Relaxed point defects in La3Mg2Sb3O14 (R-3m)

Each is one defect in a periodic cell, named by the atoms that it adds and removes. Nearby atoms may have rearranged, and its site needn't be the most stable one. Unless it was free, the lattice is the bulk crystal's, which may come from another functional.

O in place of one Sb atom (La12Mg8O57Sb11, charge +2, atomic moments summing to 0.8 μB), loosely relaxed in r2SCAN:
88
Lattice="0 8.657 5.9152 7.4972 -4.3285 5.9152 7.4972 4.3285 -5.9152" pbc="T T T"
O 7.434 4.365 -3.944
La 7.55 2.189 -2.952
Mg 3.895 2.426 -2.911
La 5.602 5.453 -2.858
O 9.72 3.13 -1.954
O 5.411 3.121 -1.869
O 7.53 6.831 -1.901
O 7.554 2.625 -0.368
O 9.028 5.193 -0.364
O 6.08 5.193 -0.35
Sb 11.292 -0.007 0.012
Mg 14.551 0.075 0.006
Mg 6.921 0.241 -0.004
Sb 9.41 3.243 -0.026
Mg 10.883 6.174 0.028
Sb 7.531 6.482 0.024
Sb 5.739 9.803 0.001
Sb 5.663 3.262 0.062
Sb 9.437 9.583 0.089
O 1.944 1.318 0.308
O 12.808 1.305 0.302
O 11.256 3.986 0.346
O 7.638 10.422 0.348
O 9.897 1.355 0.368
O 3.762 3.94 0.362
O 9.143 7.665 0.357
O 6.222 7.919 0.422
O 5.328 1.397 0.489
O 3.506 -0.606 1.654
O 11.299 -0.251 1.93
O 9.124 3.42 1.894
O 13.382 3.4 1.923
O 1.621 3.466 1.922
O 7.496 6.197 1.947
O 5.465 10.021 1.911
O 7.428 0.001 1.956
O 5.913 3.518 1.988
O 3.696 6.424 2.007
O 11.17 6.444 2.006
O 9.677 9.798 1.982
La 5.557 7.64 2.805
La 9.344 1.1 2.863
La 1.797 1.159 2.906
La 13.059 7.561 2.88
La 7.481 -2.151 3.018
La 5.628 1.145 2.961
La 3.803 4.317 3.033
Mg 7.55 4.345 2.953
La 11.274 4.294 3.007
Mg 14.979 4.311 2.953
O 3.225 9.214 3.041
Mg 11.245 10.685 3.034
La 9.304 7.524 3.096
O 7.397 8.689 3.95
O 5.303 -1.224 3.981
O 9.679 -1.176 3.986
O 3.691 2.105 3.954
O 11.181 2.134 3.989
O 7.502 2.503 3.987
O 9.134 5.19 4.029
O 6.014 5.331 4.032
O 13.437 5.293 3.998
O 11.249 8.908 4.009
O 1.629 5.241 4.09
O 7.497 -1.636 5.538
O 6.073 0.848 5.514
O 3.84 4.925 5.531
O 5.579 7.364 5.452
O 9.036 0.906 5.563
O 11.359 4.778 5.621
O 9.916 7.231 5.623
O 2.521 7.355 5.623
O 12.87 7.428 5.59
Sb 5.609 -1.043 5.913
Sb 9.39 -1.024 5.905
Sb 7.502 2.166 5.898
Sb 9.489 5.308 5.921
Sb 5.749 5.412 5.949
Mg 10.853 1.913 5.951
O 3.473 8.147 6.235
O 9.109 3.379 6.299
O 6.09 3.5 6.312
O 7.673 5.834 6.491
O 7.472 1.793 7.807
O 5.354 5.637 7.83
O 9.71 5.464 8.024
La 9.197 3.076 8.927
O 7.417 4.312 9.873

O in place of one Sb atom (La12Mg8O57Sb11, charge -2, atomic moments summing to 0.9 μB), loosely relaxed in r2SCAN:
88
Lattice="0 8.657 5.9152 7.4972 -4.3285 5.9152 7.4972 4.3285 -5.9152" pbc="T T T"
O 7.439 4.308 -3.892
La 7.509 2.159 -2.924
La 5.589 5.393 -2.928
O 5.344 3.067 -1.893
O 9.694 3.111 -1.936
O 7.511 6.835 -1.916
O 7.537 2.657 -0.389
O 6.093 5.157 -0.406
O 9.054 5.21 -0.359
Mg 6.853 0.129 -0.004
Sb 5.622 3.232 0.036
Sb 9.384 3.244 -0.018
Mg 11.043 6.11 0.007
Sb 7.524 6.484 0.01
Sb 5.687 9.772 0.005
Mg 0.322 0.015 0.051
Sb 9.399 9.657 0.052
O 12.763 1.364 0.339
O 9.096 7.729 0.334
O 1.801 1.366 0.448
O 9.9 1.361 0.384
O 3.731 3.873 0.37
O 11.228 3.981 0.365
O 6.191 7.889 0.424
O 7.574 10.428 0.358
O 5.374 1.378 0.511
O 3.476 -0.545 1.74
O 11.29 -0.329 1.911
O 7.461 -0.003 1.934
O 9.105 3.398 1.908
O 13.394 3.419 1.901
O 1.599 3.54 1.941
O 5.905 3.522 1.948
O 7.573 6.148 1.916
O 3.72 6.418 1.921
O 5.42 9.986 1.901
O 11.234 6.446 1.995
O 9.654 9.807 1.967
La 9.371 1.036 2.866
La 5.618 1.147 2.902
La 1.806 1.176 2.854
Mg 7.517 4.334 2.955
La 11.266 4.298 3.02
La 3.775 4.357 2.994
La 9.343 7.548 3.042
La 5.557 7.612 2.986
La 1.981 7.67 3.02
Mg 3.781 10.735 3.013
Mg 11.239 10.725 2.994
O 3.776 8.783 3.693
O 3.705 2.12 3.936
O 5.223 -1.156 3.955
O 9.679 -1.244 3.997
O 11.184 2.124 3.972
O 7.495 2.449 3.982
O 5.947 5.188 3.998
O 9.125 5.208 4.02
O 13.432 5.255 3.998
O 7.488 8.698 3.992
O 11.286 8.962 3.993
O 1.611 5.327 4.056
O 7.429 -1.375 5.357
O 3.788 4.961 5.518
O 5.538 7.333 5.513
O 9.908 7.292 5.501
O 12.794 7.365 5.522
O 9.028 0.898 5.555
O 5.906 0.957 5.584
O 11.315 4.775 5.564
O 2.199 7.424 5.806
Sb 9.337 -1.092 5.921
Sb 5.585 -1.014 5.884
Mg 10.771 1.992 5.924
Sb 7.484 2.172 5.916
Sb 5.701 5.438 5.909
Sb 9.441 5.396 5.934
Sb 11.319 8.656 5.91
O 9.08 3.416 6.25
O 6.093 3.528 6.329
O 7.584 5.931 6.343
O 3.455 8.049 6.28
O 7.497 1.842 7.824
O 5.356 5.592 7.836
O 9.667 5.623 7.834
Mg 7.511 0.045 8.872
La 5.66 3.249 8.852
La 7.495 6.5 8.859
O 7.523 4.359 9.905

O in place of one Sb atom (La12Mg8O57Sb11, charge -4, atomic moments summing to 0.9 μB), loosely relaxed in r2SCAN:
88
Lattice="0 8.657 5.9152 7.4972 -4.3285 5.9152 7.4972 4.3285 -5.9152" pbc="T T T"
O 7.535 4.339 -4.026
O 5.352 3.083 -1.972
O 7.457 6.843 -1.963
O 9.591 2.785 -1.935
O 8.896 5.086 -0.514
O 7.49 2.639 -0.416
O 5.98 5.208 -0.417
Mg 0.684 0.177 -0.055
Sb 9.365 3.177 -0.061
Mg 4.207 6.478 -0.077
Mg 6.835 0.133 -0.015
Sb 5.608 3.227 -0.036
Sb 7.534 6.476 -0.046
O 11.238 3.775 0.344
O 3.744 3.954 0.274
O 5.949 7.704 0.277
O 9.102 7.729 0.256
O 9.807 1.274 0.422
O 12.65 1.286 0.409
O 2.178 1.41 0.458
O 5.343 1.396 0.454
O 7.448 10.022 0.463
O 3.798 6.503 1.845
O 11.241 -0.391 1.911
O 7.485 0.032 1.923
O 9.084 3.405 1.863
O 13.401 3.401 1.855
O 1.578 3.566 1.88
O 5.91 3.567 1.874
O 7.566 6.184 1.865
O 11.244 6.561 1.947
O 9.681 9.825 1.874
O 5.322 9.935 1.861
O 3.747 -0.209 2.325
La 13.124 1.025 2.844
La 1.803 1.272 2.839
La 5.7 1.272 2.848
La 11.245 4.338 2.837
La 3.742 4.449 2.842
La 9.388 1.052 2.931
Mg 7.501 4.369 2.913
La 7.509 10.818 2.884
La 1.985 7.644 3.024
La 9.32 7.589 2.992
Mg 3.737 10.713 2.958
Mg 11.248 10.678 2.966
La 5.497 7.672 3.108
O 3.747 0.183 3.688
O 3.722 8.81 3.672
O 9.645 -1.256 3.948
O 11.302 2.162 3.867
O 3.748 2.417 3.938
O 1.585 5.197 3.94
O 5.906 5.213 3.948
O 5.412 -1.529 3.97
O 7.519 2.533 3.959
O 9.101 5.213 3.951
O 13.379 5.222 3.963
O 7.484 8.725 3.969
O 11.244 8.915 3.993
O 6.038 0.781 5.417
O 8.879 0.807 5.436
O 7.49 -1.748 5.524
O 11.237 4.648 5.496
O 3.745 4.833 5.51
O 9.838 7.239 5.456
O 1.956 7.323 5.538
O 12.674 7.26 5.48
O 5.478 7.336 5.563
Sb 5.622 -1.141 5.846
Sb 9.367 -1.091 5.881
Sb 7.454 2.144 5.877
Mg 3.771 2.742 5.913
Sb 9.384 5.33 5.882
Sb 13.078 5.344 5.888
Sb 1.844 5.449 5.856
Sb 5.646 5.458 5.865
Sb 11.233 8.594 5.912
O 5.885 3.417 6.183
O 8.916 3.434 6.281
O 7.534 5.831 6.332
O 7.389 1.825 7.786
O 5.322 5.497 7.799
O 9.66 5.617 7.764
Mg 7.477 0.035 8.825
La 7.503 6.496 8.796
La 5.675 3.264 8.91
O 7.526 4.393 9.844

La in place of one O atom (La13Mg8O55Sb12, charge +1), loosely relaxed in r2SCAN:
88
Lattice="0 8.657 5.9152 7.4972 -4.3285 5.9152 7.4972 4.3285 -5.9152" pbc="T T T"
O 7.784 4.588 -4.161
O 5.714 2.83 -2.983
Mg 7.475 8.665 -2.901
La 5.709 5.512 -2.769
La 7.88 2.047 -2.672
O 7.57 6.86 -1.879
O 9.805 3.237 -1.838
O 6.241 5.088 -0.489
O 7.589 2.786 -0.4
O 9.171 5.331 -0.26
Mg 0.96 0.586 -0.094
Sb 5.581 3.162 -0.052
Sb 3.937 0.014 0.002
Sb 13.151 3.153 0.02
Sb 7.544 6.472 0.03
Sb 9.326 9.834 0.014
Sb 9.398 3.374 0.071
Sb 1.96 3.461 0.072
Mg 3.725 6.378 0.068
O 12.562 1.266 0.273
O 5.618 0.945 0.416
O 2.62 1.542 0.399
O 11.304 3.916 0.419
O 5.791 7.446 0.368
O 9.655 1.442 0.467
O 3.655 4.344 0.479
O 8.811 7.924 0.474
O 7.497 10.3 0.493
O 11.175 -0.377 1.749
O 3.785 -0.306 1.92
O 5.827 3.347 1.902
O 13.422 3.305 1.936
O 7.485 6.106 1.939
O 9.76 9.989 1.877
O 1.583 3.455 1.974
O 9.088 3.473 1.986
O 11.274 6.415 1.976
O 7.558 -0.13 2.057
O 3.679 6.563 2.09
Mg 3.795 -2.097 2.948
La 5.68 1.076 2.912
La 9.374 7.499 2.87
Mg 11.188 -2.077 3.005
La 9.341 1.094 2.959
La 3.74 4.316 2.996
Mg 7.444 4.284 2.961
La 11.191 4.288 3.003
La 5.653 7.407 3.019
La 13.056 7.538 2.986
La 1.99 1.161 3.054
O 11.28 2.06 3.949
O 7.451 8.562 3.937
O 10.874 9.161 3.937
O 5.418 -1.285 4.013
O 3.862 2.153 3.995
O 7.451 2.499 4.03
O 5.902 5.174 4.03
O 1.526 5.349 4.022
O 9.042 5.286 4.015
O 3.882 9.049 3.979
O 9.719 -1.144 4.066
O 13.289 5.056 4.101
O 11.961 7.171 5.107
O 3.667 4.889 5.484
O 5.233 7.223 5.519
O 7.616 -1.748 5.602
O 5.975 0.791 5.587
O 8.917 0.995 5.575
O 10.937 4.325 5.558
O 9.334 7.445 5.609
O 2.268 7.551 5.561
Sb 10.849 8.711 5.788
Mg 4.031 1.777 5.939
Sb 5.533 5.303 5.949
Sb 9.235 5.415 5.931
Sb 7.373 2.169 5.953
Sb 12.783 4.995 5.973
Mg 7.274 8.257 5.963
O 5.77 3.341 6.254
O 7.369 6.033 6.334
O 8.596 3.614 6.483
La 13.599 7.751 6.679
O 9.694 5.612 7.82
O 7.352 1.817 7.885
O 5.326 5.478 7.884
La 9.327 3.244 8.882
La 7.479 6.454 8.915
O 7.459 4.316 10.118

La in place of one O atom (La13Mg8O55Sb12, charge +3), loosely relaxed in r2SCAN:
88
Lattice="0 8.657 5.9152 7.4972 -4.3285 5.9152 7.4972 4.3285 -5.9152" pbc="T T T"
O 7.693 4.502 -4.052
La 5.671 5.746 -2.66
La 7.95 2.027 -2.633
O 5.426 3.002 -2.108
O 7.6 6.875 -1.874
O 9.801 3.184 -1.84
O 6.253 5.054 -0.489
O 7.581 2.734 -0.387
O 9.146 5.3 -0.305
Mg 0.76 0.419 -0.078
Sb 5.671 3.221 -0.073
Sb 13.149 3.148 0.03
Sb 1.918 3.341 0.028
Sb 7.573 6.473 0.036
Sb 5.413 9.368 0.04
Sb 9.309 9.847 0.011
Sb 9.419 3.367 0.072
O 3.815 3.92 0.23
O 5.355 1.289 0.261
O 2.439 1.414 0.325
O 5.883 7.483 0.334
O 12.595 1.225 0.416
O 9.693 1.421 0.428
O 11.312 3.914 0.41
O 8.797 7.96 0.48
O 7.473 10.436 0.499
La 5.91 11.974 1.326
O 11.124 -0.454 1.813
O 3.826 -0.287 1.882
O 7.485 -0.094 1.93
O 5.884 3.388 1.863
O 13.435 3.388 1.939
O 1.657 3.453 1.94
O 7.512 6.1 1.93
O 9.738 9.987 1.896
O 9.091 3.456 1.967
O 3.664 6.486 1.969
O 11.307 6.459 1.959
La 9.395 7.492 2.837
Mg 3.825 -2.118 2.925
La 5.674 1.091 2.881
La 9.309 1.085 2.91
La 5.631 7.385 2.942
La 1.992 1.153 3.038
La 3.757 4.322 2.973
Mg 7.467 4.288 2.962
Mg 0.011 4.374 2.992
La 11.172 4.352 2.967
La 13.106 7.557 3.041
Mg 10.977 -2.146 3.112
O 7.463 8.573 3.904
O 3.828 8.984 3.93
O 10.998 9.089 3.929
O 5.387 -1.31 4.032
O 9.538 -1.173 4.014
O 11.169 2.144 3.957
O 3.864 2.159 3.973
O 7.486 2.45 4.009
O 5.894 5.217 4.007
O 1.52 5.331 4.022
O 9.047 5.278 3.992
O 13.328 5.096 4.074
O 12.223 7.247 5.305
O 11.027 4.46 5.523
O 3.673 4.946 5.46
O 7.558 -1.804 5.644
O 6.017 0.781 5.558
O 9.025 0.945 5.629
O 5.317 7.332 5.559
O 9.45 7.406 5.564
O 2.244 7.504 5.56
Sb 10.936 8.71 5.798
Mg 4.152 1.861 5.927
Sb 7.42 2.147 5.934
Mg 10.771 2.303 5.92
Sb 5.54 5.336 5.928
Sb 9.277 5.394 5.907
Mg 7.379 8.149 5.889
Sb 3.864 8.67 5.873
O 5.845 3.369 6.219
O 8.84 3.476 6.328
O 7.412 5.981 6.298
O 9.642 5.564 7.812
O 7.402 1.85 7.861
O 5.326 5.493 7.852
La 9.33 3.227 8.877
La 7.436 6.456 8.884
O 7.504 4.338 9.976

La in place of one O atom (La13Mg8O55Sb12, charge +5), loosely relaxed in r2SCAN:
88
Lattice="0 8.657 5.9152 7.4972 -4.3285 5.9152 7.4972 4.3285 -5.9152" pbc="T T T"
O 7.46 4.337 -3.948
O 9.684 3.096 -1.963
O 7.577 6.841 -1.926
O 5.276 2.864 -1.737
O 7.417 2.91 -0.45
O 9.056 5.212 -0.361
O 5.899 5.515 -0.437
La 6.108 0.806 -0.111
Sb 5.537 3.728 -0.063
Mg 14.742 0.193 -0.04
Sb 9.375 3.232 -0.036
Sb 13.11 3.262 0.014
Sb 7.585 6.546 -0.012
Mg 10.907 6.634 0.027
Sb 9.372 9.641 -0.009
Sb 5.647 9.729 0.013
O 9.72 1.185 0.266
O 2.033 1.274 0.3
O 12.863 1.285 0.317
O 3.661 4.124 0.295
O 11.237 3.731 0.434
O 9.128 7.718 0.399
O 6.199 7.871 0.449
O 7.53 10.188 0.448
O 4.015 0.075 1.678
O 7.392 0.061 1.681
O 5.675 2.963 1.672
O 11.277 -0.278 1.917
O 9.041 3.344 1.874
O 1.606 3.405 1.862
O 13.426 3.382 1.926
O 7.495 6.086 1.88
O 5.331 9.911 1.942
O 9.721 9.944 1.884
O 3.722 6.516 1.971
O 11.192 6.516 1.977
La 5.613 7.492 2.807
La 7.567 10.87 2.811
Mg 11.206 -2.141 2.934
La 9.353 1.123 2.939
La 13.111 1.194 2.894
La 11.27 4.33 2.938
La 1.839 1.142 2.951
La 3.68 4.329 2.965
Mg 7.609 4.343 3.024
La 9.413 7.551 2.966
Mg 11.29 10.723 3.021
La 5.568 1.11 3.297
O 11.177 2.154 3.892
O 5.291 -1.209 4.005
O 9.627 -1.226 3.959
O 3.684 2.196 3.999
O 7.439 2.516 4.003
O 1.61 5.172 3.992
O 5.914 5.219 3.95
O 9.161 5.227 3.997
O 13.382 5.262 4.002
O 11.299 8.933 3.994
O 3.9 9.141 4.167
O 7.519 8.648 4.267
O 7.453 -1.655 5.48
O 8.912 0.873 5.481
O 3.764 4.725 5.546
O 10.046 7.187 5.518
O 1.92 7.292 5.484
O 4.95 7.283 5.463
O 11.305 4.608 5.604
O 12.912 7.391 5.604
O 5.964 0.887 5.663
Sb 3.295 8.491 5.85
Sb 9.311 -1.044 5.859
Sb 7.477 2.17 5.927
Mg 10.927 2.241 5.879
Sb 9.458 5.287 5.913
Sb 5.639 5.421 5.878
Sb 11.394 8.648 5.911
Mg 8.459 8.101 6.033
O 9.07 3.368 6.232
O 7.586 6.142 6.182
O 6.147 3.564 6.35
O 7.532 1.834 7.84
O 9.629 5.524 7.835
O 5.374 5.651 7.788
La 5.628 3.226 8.838
La 9.272 3.198 8.812
Mg 7.491 0.007 8.869
La 7.454 6.486 8.857
O 7.467 4.388 9.804

La in place of one O atom (La13Mg8O55Sb12, charge -1), loosely relaxed in r2SCAN:
88
Lattice="0 8.657 5.9152 7.4972 -4.3285 5.9152 7.4972 4.3285 -5.9152" pbc="T T T"
O 7.583 4.442 -3.347
La 7.534 2.177 -2.928
La 5.368 5.189 -2.762
La 9.566 5.454 -2.629
O 5.389 2.888 -1.826
O 9.696 3.048 -1.799
O 6.324 4.989 -0.489
O 9.069 5.211 -0.251
O 7.614 2.424 -0.223
Sb 2.138 3.573 -0.06
Sb 7.49 6.597 -0.06
Mg 7.072 0.234 -0.024
Sb 5.45 9.414 0.022
Sb 9.338 9.79 0.019
Sb 3.728 -0.04 0.084
Sb 5.738 3.21 0.067
Sb 9.436 3.263 0.089
O 2.436 1.61 0.241
Mg 10.91 6.345 0.157
O 5.298 1.315 0.445
O 3.952 4.113 0.418
O 11.211 4.217 0.414
O 13.202 0.305 0.531
O 5.577 7.517 0.455
O 9.426 7.865 0.461
O 7.327 9.98 0.464
O 10.327 1.534 0.585
O 11.168 -0.472 1.916
O 7.498 0.098 1.917
O 1.606 3.447 1.866
O 7.542 6.318 1.877
O 5.245 9.883 1.892
O 9.658 10.077 1.931
O 5.98 3.466 1.969
O 9.098 3.454 1.982
O 11.222 6.479 2.105
O 3.575 6.56 2.093
O 3.703 0.054 2.332
O 13.818 2.864 2.286
La 7.504 -2.027 2.894
La 9.342 1.128 2.915
Mg 3.756 -2.014 2.973
La 5.634 1.215 3.032
La 11.271 4.313 3.022
La 3.754 4.426 3.015
Mg 7.527 4.416 2.964
La 5.566 7.622 2.988
La 9.334 7.633 2.997
Mg 3.748 10.744 2.998
O 5.408 -1.106 3.832
O 7.509 8.745 3.934
O 3.703 8.899 3.945
O 9.956 -0.975 3.972
O 11.166 2.207 4.013
O 7.548 2.54 4.047
O 1.524 5.164 4.021
O 5.957 5.294 3.957
O 9.08 5.302 4.025
O 13.405 4.921 4.054
O 11.314 9.06 4.071
O 3.807 2.365 4.16
O 7.757 -1.049 5.211
O 3.746 5.457 5.334
O 12.507 6.932 5.254
O 9.758 7.383 5.546
O 5.65 7.515 5.503
Mg 14.441 7.494 5.495
O 5.962 1 5.643
O 11.074 4.585 5.587
O 1.427 7.392 5.564
O 9.203 1.173 5.701
Sb 5.501 -0.929 5.791
Sb 5.665 5.585 5.856
Sb 11.348 8.508 5.941
Sb 7.476 2.266 5.956
Mg 10.953 2.431 6.016
Sb 9.328 5.467 5.955
O 5.979 3.622 6.245
O 8.885 3.577 6.413
O 7.517 6.011 6.387
La 7.608 -2.903 6.579
O 5.264 5.706 7.766
O 7.377 1.897 7.867
O 9.631 5.637 7.876
La 5.505 3.428 8.659
Mg 7.503 0.072 8.816
La 9.304 3.341 9.001
O 7.256 4.461 9.904

La in place of one O atom (La13Mg8O55Sb12, charge +2, atomic moments summing to 0.9 μB), loosely relaxed in r2SCAN:
88
Lattice="0 8.657 5.9152 7.4972 -4.3285 5.9152 7.4972 4.3285 -5.9152" pbc="T T T"
O 7.767 4.546 -4.13
Mg 7.485 8.68 -2.908
La 5.711 5.605 -2.762
La 7.897 2.043 -2.641
O 5.614 2.904 -2.639
O 7.576 6.86 -1.878
O 9.799 3.217 -1.837
O 6.205 5.083 -0.482
O 7.591 2.781 -0.379
O 9.148 5.319 -0.278
Mg 0.878 0.522 -0.102
Sb 5.643 3.191 -0.022
Sb 13.151 3.152 0.017
Mg 3.739 6.333 0.043
Sb 7.547 6.473 0.032
Sb 9.305 9.849 0.016
Sb 1.933 3.417 0.05
Sb 9.419 3.38 0.076
O 5.509 1.106 0.328
O 12.584 1.249 0.312
O 5.792 7.436 0.345
O 2.544 1.497 0.36
O 11.314 3.932 0.412
O 3.737 4.18 0.359
O 9.681 1.444 0.454
O 8.791 7.941 0.473
O 7.471 10.349 0.494
O 11.159 -0.409 1.756
O 3.809 -0.291 1.901
O 13.429 3.342 1.929
O 5.857 3.365 1.914
O 7.483 6.104 1.933
O 9.737 9.998 1.885
O 7.517 -0.099 1.996
O 1.622 3.458 1.961
O 9.093 3.471 1.981
O 11.282 6.43 1.979
O 3.693 6.492 2.045
Mg 3.803 -2.105 2.933
La 5.681 1.072 2.921
La 9.332 1.093 2.942
La 9.382 7.5 2.853
Mg 11.108 -2.099 3.035
La 1.992 1.15 3.045
La 3.735 4.312 3.026
Mg 7.459 4.289 2.976
La 11.18 4.313 3
La 5.641 7.4 3.002
La 13.079 7.543 3.017
O 11.262 2.072 3.942
O 7.449 8.57 3.928
O 10.919 9.137 3.925
O 5.404 -1.291 4.015
O 9.651 -1.152 4.041
O 3.862 2.146 3.998
O 7.478 2.48 4.028
O 5.895 5.194 4.03
O 1.52 5.341 4.025
O 9.035 5.286 4.004
O 3.848 9.019 3.952
O 13.296 5.048 4.096
O 12.061 7.194 5.169
O 10.95 4.359 5.545
O 3.664 4.924 5.485
O 7.594 -1.77 5.615
O 6.009 0.784 5.565
O 8.982 0.992 5.615
O 5.27 7.28 5.55
O 9.376 7.437 5.578
O 2.246 7.535 5.558
Sb 10.879 8.712 5.782
Mg 4.096 1.815 5.948
Sb 9.242 5.414 5.92
Mg 7.291 8.217 5.931
Sb 3.891 8.67 5.891
Sb 7.398 2.164 5.952
Sb 12.802 4.994 5.963
Sb 5.537 5.316 5.95
O 5.784 3.344 6.238
O 7.38 6.042 6.315
O 8.615 3.611 6.465
La 13.512 7.709 6.912
O 9.675 5.608 7.813
O 7.365 1.819 7.88
O 5.328 5.483 7.878
La 9.338 3.229 8.852
La 7.469 6.464 8.894
O 7.489 4.329 10.038

La in place of one O atom (La13Mg8O55Sb12, charge +4, atomic moments summing to 0.7 μB), loosely relaxed in r2SCAN:
88
Lattice="0 8.657 5.9152 7.4972 -4.3285 5.9152 7.4972 4.3285 -5.9152" pbc="T T T"
O 7.444 4.254 -3.927
O 9.648 3.088 -1.933
O 7.574 6.854 -1.933
O 5.224 2.689 -1.658
O 5.944 5.473 -0.461
O 7.404 2.933 -0.441
O 9.077 5.228 -0.349
Sb 5.512 3.695 -0.074
Sb 11.409 0.029 -0.028
La 6.201 0.754 -0.004
Sb 9.364 3.239 -0.019
Sb 13.095 3.288 0.023
Mg 10.852 6.502 0.029
Sb 7.601 6.56 -0.02
Sb 5.648 9.745 0.005
Mg 7.391 12.578 -0.025
O 9.708 1.189 0.285
O 12.839 1.334 0.343
O 1.984 1.355 0.319
O 3.666 4.19 0.282
O 11.219 3.771 0.449
O 9.142 7.761 0.362
O 7.527 10.384 0.363
O 6.28 7.931 0.471
O 5.597 2.861 1.634
O 7.463 -0.007 1.771
O 11.292 -0.286 1.897
O 3.802 -0.162 1.864
O 9.023 3.339 1.885
O 13.434 3.399 1.932
O 1.609 3.458 1.879
O 7.513 6.089 1.867
O 3.738 6.477 1.942
O 5.357 9.939 1.926
O 9.662 9.906 1.917
O 11.186 6.501 1.973
La 5.575 7.509 2.823
La 1.827 1.11 2.907
La 9.363 1.105 2.948
La 13.135 1.203 2.854
La 7.553 10.816 2.896
La 7.458 -2.207 3.027
La 3.679 4.329 2.999
La 11.279 4.33 2.966
Mg 7.618 4.354 3.034
La 9.408 7.565 2.954
La 5.51 1.058 3.3
O 11.2 2.143 3.893
O 5.922 5.205 3.924
O 3.652 8.906 3.87
O 5.258 -1.214 4.028
O 9.665 -1.21 3.979
O 3.656 2.184 4.001
O 7.418 2.498 3.988
O 1.606 5.241 4.006
O 9.177 5.216 3.987
O 13.381 5.27 3.998
O 11.306 8.986 3.975
O 7.572 8.652 4.263
O 7.447 -1.409 5.4
O 5.097 7.333 5.429
O 8.964 0.942 5.507
O 3.777 4.838 5.53
O 10.084 7.194 5.473
O 11.317 4.621 5.613
O 2.021 7.386 5.582
O 12.906 7.405 5.579
O 5.893 0.94 5.672
Sb 3.396 8.687 5.827
Sb 9.31 -0.998 5.873
Mg 10.836 2.12 5.879
Sb 7.456 2.189 5.917
Sb 9.465 5.297 5.901
Sb 1.9 5.392 5.915
Sb 5.67 5.473 5.858
O 7.61 6.162 6.147
Mg 8.508 8.063 6.066
O 9.059 3.391 6.233
O 6.161 3.612 6.336
O 7.497 1.839 7.821
O 9.596 5.594 7.804
O 5.397 5.677 7.779
La 9.318 3.218 8.822
La 5.617 3.255 8.794
Mg 11.189 6.464 8.832
Mg 7.501 0.036 8.872
Mg 3.771 6.494 8.861
O 7.473 4.313 9.838

La in place of one Mg atom (La13Mg7O56Sb12, charge +1), loosely relaxed in r2SCAN:
88
Lattice="0 8.657 5.9152 7.4972 -4.3285 5.9152 7.4972 4.3285 -5.9152" pbc="T T T"
O 7.497 4.334 -3.626
La 7.499 2.119 -2.857
La 5.575 5.441 -2.858
La 9.418 5.439 -2.857
O 5.333 3.08 -1.899
O 9.663 3.081 -1.898
O 7.498 6.83 -1.897
O 7.498 2.602 -0.343
O 6 5.195 -0.343
O 8.996 5.196 -0.342
Sb 11.23 0.002 -0.004
Sb 5.621 3.246 0.012
Sb 9.375 3.247 0.013
Sb 7.498 6.497 0.014
O 2.241 1.295 0.364
O 5.239 1.305 0.366
O 9.756 1.304 0.367
O 12.754 1.296 0.365
O 3.748 3.885 0.367
O 11.247 3.887 0.366
O 6.005 7.798 0.367
O 8.988 7.799 0.368
O 7.498 10.398 0.367
O 3.74 -0.314 1.914
O 11.254 -0.315 1.914
O 7.498 0.036 1.944
O 1.596 3.398 1.914
O 5.898 3.407 1.925
O 9.099 3.406 1.925
O 13.401 3.399 1.913
O 7.497 6.18 1.927
O 3.779 6.477 1.942
O 11.216 6.476 1.943
O 5.354 9.905 1.915
O 9.642 9.907 1.914
Mg 3.749 -2.162 2.954
La 5.625 1.091 2.953
La 9.371 1.092 2.953
La 3.756 4.333 2.953
Mg 7.498 4.33 2.954
La 11.241 4.33 2.953
La 5.623 7.566 2.955
La 9.374 7.57 2.956
O 5.354 -1.246 3.993
O 9.641 -1.246 3.993
O 3.779 2.185 3.961
O 11.216 2.185 3.962
O 7.498 2.481 3.981
O 1.596 5.261 3.994
O 5.897 5.254 3.982
O 9.099 5.253 3.983
O 13.4 5.262 3.994
O 7.497 8.624 3.961
O 3.74 8.974 3.993
O 11.256 8.975 3.993
O 7.498 -1.738 5.541
O 6.006 0.862 5.541
O 8.989 0.862 5.54
O 3.748 4.773 5.542
O 11.247 4.772 5.542
O 2.242 7.364 5.542
O 5.24 7.356 5.541
O 9.755 7.356 5.542
O 12.753 7.364 5.544
Sb 5.615 -1.066 5.911
Sb 9.381 -1.066 5.911
Mg 3.751 2.166 5.91
Sb 7.498 2.163 5.894
Mg 11.246 2.174 5.909
Sb 1.883 5.398 5.911
Sb 5.621 5.414 5.894
Sb 9.374 5.414 5.895
Sb 13.112 5.398 5.911
Mg 7.499 8.647 5.91
Sb 3.766 8.658 5.911
O 8.995 3.465 6.25
O 7.498 6.063 6.249
O 6 3.465 6.25
O 7.497 1.83 7.805
O 5.333 5.58 7.805
O 9.662 5.579 7.806
La 5.576 3.22 8.766
La 9.419 3.218 8.764
La 7.498 6.544 8.765
Mg 7.498 0.001 8.869
Mg 11.246 6.494 8.868
O 7.499 4.327 9.532
La 7.496 4.329 11.826
